Relaxed point defects in Ta48SbGe15 (P1)

Each is one defect in a periodic cell, named by the atoms that it adds and removes. Nearby atoms may have rearranged, and its site needn't be the most stable one. Unless it was free, the lattice is the bulk crystal's, which may come from another functional.

Ge in place of one Ta atom (Ge16SbTa47), relaxed in PBEsol:
64
Lattice="0 0 10.4229 0 -10.2066 -5.2114 10.2066 0 5.2114" pbc="T T T"
Ta 2.72 -9.193 -2.759
Ge 0.477 -7.946 -2.433
Ta 5.484 -9.591 -1.229
Ge 2.831 -9.755 -0.169
Ge 2.353 -5.655 -0.108
Ta 1.04 -7.837 0.156
Ta 4.125 -7.548 0.173
Ta 0.4 -4.469 1.202
Ta 3.442 -3.564 1.157
Ta 1.696 -1.522 1.173
Ta 9.573 -9.819 1.376
Ta 5.727 -5.491 1.374
Ta 6.656 -8.512 1.484
Ta 8.664 -6.778 1.489
Ge 5.564 -2.832 2.443
Ta 2.74 -9.18 2.455
Ta 2.365 -6.146 2.485
Ta 7.808 -4.062 2.744
Ge 0.473 -7.944 2.779
Ge 4.633 -7.356 2.796
Ta 1.519 -3.418 3.745
Ta 3.544 -1.699 3.746
Ta 4.471 -4.722 3.843
Ta 0.613 -0.389 3.84
Ta 5.506 -9.541 3.999
Ta 9.853 -5.709 3.963
Ta 8.53 -8.652 4.079
Ta 6.799 -6.64 4.073
Ge 2.842 -9.739 5.036
Ta 9.159 -2.357 5.029
Ge 2.239 -5.56 5.053
Ta 6.139 -2.726 5.06
Ta 1.037 -7.84 5.362
Ta 4.061 -7.463 5.38
Ge 7.958 -4.625 5.364
Ge 7.362 -0.462 5.397
Ta 3.44 -3.566 6.338
Ta 1.665 -1.547 6.321
Ta 4.724 -0.639 6.45
Ta 0.358 -4.448 6.467
Ta 9.574 -9.804 6.579
Ta 5.754 -5.498 6.592
Ta 6.662 -8.504 6.68
Ta 8.691 -6.777 6.655
Ge 5.598 -2.874 7.64
Ge 9.729 -2.258 7.618
Ta 2.387 -6.131 7.666
Ge 4.63 -7.381 7.992
Ta 7.867 -4.086 7.96
Ta 7.468 -1.032 7.979
Ta 3.667 -1.642 8.941
Sb 1.578 -3.351 8.987
Ta 0.617 -0.365 9.036
Ta 4.519 -4.757 9.059
Ta 9.827 -5.734 9.197
Ta 8.525 -8.659 9.29
Ta 6.793 -6.666 9.281
Ta 9.164 -2.397 10.234
Ta 6.122 -2.709 10.276
Ge 7.928 -4.642 10.586
Ge 7.376 -0.461 10.596
Ta 4.728 -0.612 11.658
Ge 9.64 -2.192 12.797
Ta 7.429 -0.998 13.192

Ge in place of one Sb atom (Ge16Ta48), relaxed in PBEsol:
64
Lattice="0 0 10.4229 0 -10.2066 -5.2114 10.2066 0 5.2114" pbc="T T T"
Ta 2.727 -9.179 -2.762
Ge 0.472 -7.944 -2.435
Ta 5.487 -9.581 -1.233
Ge 2.84 -9.737 -0.175
Ge 2.265 -5.576 -0.174
Ta 1.029 -7.831 0.152
Ta 4.076 -7.482 0.152
Ta 3.42 -3.559 1.132
Ta 1.685 -1.546 1.133
Ta 0.383 -4.478 1.229
Ta 9.581 -9.826 1.373
Ta 5.73 -5.487 1.373
Ta 6.649 -8.524 1.469
Ta 8.662 -6.789 1.469
Ta 2.727 -9.179 2.45
Ge 5.575 -2.841 2.431
Ta 2.378 -6.133 2.45
Ge 0.472 -7.944 2.777
Ge 4.633 -7.369 2.777
Ta 7.83 -4.076 2.758
Ta 1.546 -3.421 3.739
Ta 3.559 -1.685 3.738
Ta 4.477 -4.722 3.835
Ta 0.627 -0.384 3.835
Ta 5.487 -9.581 3.979
Ta 9.825 -5.731 3.979
Ta 8.523 -8.663 4.075
Ta 6.788 -6.65 4.075
Ge 2.84 -9.737 5.036
Ge 2.265 -5.576 5.037
Ta 6.133 -2.728 5.056
Ta 9.178 -2.379 5.056
Ta 1.03 -7.831 5.363
Ta 4.075 -7.482 5.363
Ge 7.943 -4.634 5.382
Ge 7.368 -0.473 5.383
Ta 3.421 -3.56 6.344
Ta 1.685 -1.547 6.344
Ta 0.383 -4.478 6.44
Ta 4.722 -0.628 6.44
Ta 9.581 -9.826 6.584
Ta 5.731 -5.487 6.584
Ta 6.649 -8.524 6.681
Ta 8.663 -6.789 6.68
Ge 5.575 -2.841 7.642
Ge 9.736 -2.265 7.642
Ta 2.378 -6.133 7.661
Ge 4.633 -7.369 7.988
Ta 7.83 -4.076 7.969
Ta 7.481 -1.03 7.969
Ta 4.478 -4.722 9.046
Ta 1.546 -3.421 8.95
Ta 3.559 -1.686 8.95
Ta 0.627 -0.384 9.046
Ta 9.825 -5.731 9.19
Ta 8.523 -8.663 9.286
Ta 6.788 -6.65 9.286
Ta 6.133 -2.728 10.267
Ta 9.179 -2.379 10.267
Ge 7.943 -4.634 10.594
Ge 7.368 -0.473 10.594
Ta 4.722 -0.628 11.652
Ge 9.737 -2.266 12.854
Ta 7.481 -1.03 13.181

One Ta vacancy (Ge15SbTa47), relaxed in PBEsol:
63
Lattice="0 0 10.4229 0 -10.2066 -5.2114 10.2066 0 5.2114" pbc="T T T"
Sb 0.83 -8.128 -2.47
Ta 5.505 -9.587 -1.225
Ge 2.866 -9.657 -0.283
Ge 2.264 -5.579 -0.187
Ta 1.04 -7.826 0.244
Ta 4.111 -7.437 0.162
Ta 3.397 -3.547 1.14
Ta 1.673 -1.538 1.148
Ta 0.384 -4.478 1.227
Ta 9.519 -9.878 1.36
Ta 5.737 -5.482 1.381
Ta 6.652 -8.537 1.472
Ta 8.694 -6.809 1.499
Ge 5.568 -2.832 2.429
Ta 2.726 -9.177 2.468
Ta 2.383 -6.127 2.453
Ge 0.445 -7.943 2.784
Ge 4.642 -7.37 2.774
Ta 7.829 -4.078 2.761
Ta 1.558 -3.39 3.726
Ta 3.561 -1.661 3.739
Ta 4.488 -4.72 3.828
Ta 0.613 -0.449 3.902
Ta 5.478 -9.569 4.001
Ta 9.822 -5.757 3.973
Ta 8.564 -8.656 4.055
Ta 6.793 -6.671 4.09
Ge 2.259 -5.533 5.013
Ge 2.829 -9.698 5.115
Ta 6.121 -2.746 5.056
Ta 9.17 -2.388 5.056
Ta 1.037 -7.788 5.263
Ta 4.065 -7.428 5.337
Ge 7.941 -4.642 5.381
Ge 7.344 -0.501 5.389
Ta 3.418 -3.528 6.338
Ta 0.395 -4.461 6.449
Ta 1.703 -1.487 6.36
Ta 4.704 -0.609 6.452
Ta 9.583 -9.828 6.594
Ta 5.734 -5.498 6.61
Ta 6.639 -8.515 6.688
Ta 8.655 -6.785 6.683
Ta 2.465 -6.005 7.613
Ge 5.563 -2.826 7.646
Ge 9.713 -2.278 7.649
Ge 4.545 -7.485 7.951
Ta 7.812 -4.088 7.974
Ta 7.46 -1.037 8.001
Ta 1.554 -3.4 8.972
Ta 3.557 -1.641 8.962
Ta 4.494 -4.703 9.058
Ta 0.629 -0.368 9.075
Ta 9.819 -5.715 9.185
Ta 8.492 -8.67 9.288
Ta 6.756 -6.648 9.264
Ta 6.131 -2.723 10.272
Ta 9.155 -2.389 10.282
Ge 7.941 -4.657 10.604
Ge 7.361 -0.46 10.607
Ta 4.709 -0.587 11.704
Ge 9.752 -2.256 12.86
Ta 7.489 -1.037 13.179

One Ge vacancy (Ge14SbTa48), relaxed in PBEsol:
63
Lattice="0 0 10.4229 0 -10.2066 -5.2114 10.2066 0 5.2114" pbc="T T T"
Ta 3.1 -9.034 -2.721
Sb 0.593 -7.907 -2.47
Ta 5.493 -9.564 -1.224
Ge 2.845 -9.712 -0.165
Ge 2.273 -5.568 -0.179
Ta 4.125 -7.44 0.069
Ta 1.053 -7.818 0.228
Ta 1.674 -1.53 1.149
Ta 0.376 -4.487 1.234
Ta 3.398 -3.547 1.157
Ta 9.549 -9.862 1.346
Ta 8.607 -6.785 1.449
Ta 5.706 -5.486 1.382
Ta 6.648 -8.54 1.469
Ge 5.561 -2.833 2.442
Ta 2.711 -9.177 2.468
Ta 2.366 -6.128 2.462
Ge 4.616 -7.383 2.746
Ta 7.803 -4.093 2.73
Ge 0.432 -7.94 2.767
Ta 3.544 -1.667 3.737
Ta 4.481 -4.723 3.847
Ta 1.539 -3.42 3.756
Ta 0.644 -0.404 3.846
Ta 5.477 -9.587 3.964
Ta 9.811 -5.672 3.988
Ta 8.509 -8.673 4.083
Ta 6.772 -6.674 4.075
Ge 2.83 -9.736 5.059
Ge 2.27 -5.571 5.059
Ta 6.114 -2.73 5.06
Ta 9.172 -2.412 5.058
Ta 1.04 -7.834 5.258
Ta 4.079 -7.482 5.345
Ge 7.878 -4.652 5.379
Ge 7.358 -0.493 5.375
Ta 1.679 -1.545 6.34
Ta 3.419 -3.557 6.369
Ta 4.716 -0.623 6.445
Ta 0.377 -4.532 6.473
Ta 9.581 -9.833 6.584
Ta 5.676 -5.55 6.643
Ta 6.512 -8.492 6.738
Ta 8.621 -6.792 6.675
Ge 5.575 -2.814 7.647
Ta 2.747 -6.159 7.702
Ge 9.728 -2.276 7.651
Ta 7.812 -4.08 7.958
Ta 7.485 -1.025 7.982
Ta 1.562 -3.427 8.939
Ta 3.544 -1.662 8.944
Ta 0.615 -0.395 9.05
Ta 4.519 -4.644 9.109
Ta 6.609 -6.722 9.195
Ta 9.801 -5.73 9.188
Ta 8.478 -8.652 9.273
Ta 6.137 -2.7 10.283
Ta 9.156 -2.398 10.275
Ge 7.881 -4.67 10.546
Ge 7.353 -0.437 10.623
Ta 4.728 -0.625 11.647
Ge 9.736 -2.293 12.854
Ta 7.486 -1.044 13.181

One Sb vacancy (Ge15Ta48), relaxed in PBEsol:
63
Lattice="0 0 10.4229 0 -10.2066 -5.2114 10.2066 0 5.2114" pbc="T T T"
Ta 2.467 -9.075 -2.701
Ta 5.485 -9.594 -1.245
Ge 2.834 -9.734 -0.178
Ge 2.248 -5.595 -0.196
Ta 0.985 -7.865 0.091
Ta 4.066 -7.474 0.15
Ta 3.417 -3.555 1.123
Ta 0.383 -4.483 1.205
Ta 1.68 -1.533 1.168
Ta 9.603 -9.774 1.438
Ta 5.723 -5.482 1.373
Ta 6.64 -8.526 1.463
Ta 8.723 -6.83 1.502
Ta 2.742 -9.193 2.45
Ta 2.374 -6.124 2.434
Ge 5.572 -2.822 2.428
Ge 0.504 -7.946 2.796
Ge 4.632 -7.363 2.781
Ta 7.826 -4.073 2.76
Ta 1.552 -3.431 3.733
Ta 3.544 -1.663 3.716
Ta 4.478 -4.716 3.833
Ta 9.838 -5.775 3.93
Ta 0.605 -0.438 3.872
Ta 5.484 -9.575 3.988
Ta 8.697 -8.592 3.983
Ta 6.813 -6.67 4.066
Ge 2.26 -5.581 5.028
Ge 2.814 -9.718 5.07
Ta 6.138 -2.725 5.059
Ta 9.18 -2.377 5.057
Ta 4.074 -7.478 5.373
Ge 7.961 -4.647 5.373
Ge 7.394 -0.46 5.377
Ta 0.993 -7.802 5.469
Ta 3.415 -3.573 6.35
Ta 0.381 -4.492 6.446
Ta 1.689 -1.551 6.356
Ta 4.723 -0.631 6.434
Ta 9.605 -9.824 6.599
Ta 5.735 -5.506 6.587
Ta 6.666 -8.501 6.683
Ta 8.689 -6.786 6.686
Ta 2.341 -6.184 7.649
Ge 9.727 -2.29 7.642
Ge 5.568 -2.839 7.65
Ge 4.607 -7.408 7.986
Ta 7.816 -4.088 7.974
Ta 7.484 -1.028 7.962
Ta 1.553 -3.416 8.948
Ta 4.47 -4.731 9.047
Ta 3.563 -1.669 8.972
Ta 0.617 -0.383 9.068
Ta 9.839 -5.726 9.188
Ta 8.533 -8.654 9.292
Ta 6.779 -6.657 9.278
Ta 6.15 -2.705 10.274
Ta 9.161 -2.395 10.269
Ge 7.948 -4.664 10.608
Ge 7.412 -0.416 10.555
Ta 4.713 -0.574 11.686
Ge 9.739 -2.271 12.856
Ta 7.49 -1.015 13.153
